Relaxed structures from a DFT study of one Ni atom on free-standing monolayer 1H-NbS2 with two S vacancies, one in each face and as close as they can be

They can include metastable forms and reference structures, such as a clean host or a free molecule. Learned potentials proposed many of the starting structures, and made any amorphous part.

A slab (Nb16NiS30, net moment 2 μB), relaxed in rev-vdW-DF2:
47
Lattice="13.3287 0 0 -6.6643 11.543 0 0 0 17" pbc="T T F"
S -1.662 2.887 6.889
S 1.63 2.873 6.908
S 4.982 2.882 6.941
S 8.295 2.887 6.939
S 6.642 5.758 6.941
S 4.975 8.666 6.908
S 8.32 8.673 6.912
S -3.368 11.515 6.911
S 3.316 11.51 6.889
S -0.015 5.752 6.966
S 3.312 5.764 6.992
S 9.978 5.768 6.99
S -1.695 8.655 6.972
S 1.659 8.652 6.966
S -0.023 11.532 6.99
Nb 11.478 1.049 8.428
Nb 1.8 1.04 8.466
Nb 4.962 0.99 8.513
Nb 8.341 0.992 8.505
Nb -0.014 3.832 8.523
Nb 3.334 3.806 8.518
Nb 6.635 3.845 8.519
Nb 9.959 3.794 8.505
Nb -1.65 6.733 8.542
Nb 1.624 6.738 8.544
Nb 5.019 6.723 8.518
Nb 8.271 6.722 8.513
Nb 6.648 9.435 8.468
Nb -3.348 9.609 8.532
Nb -0.009 9.576 8.542
Nb 3.323 9.61 8.524
Ni 13.291 0.004 9.715
S 6.649 0.006 10.056
S 1.628 2.841 10.092
S 11.664 2.837 10.077
S 4.982 2.879 10.095
S 8.304 2.882 10.083
S -0.017 5.733 10.111
S 3.325 5.756 10.067
S 6.645 5.759 10.095
S 9.966 5.753 10.056
S -1.705 8.66 10.11
S 1.675 8.662 10.111
S 5.001 8.683 10.093
S 8.289 8.68 10.092
S -3.39 11.539 10.092
S 3.359 11.538 10.077
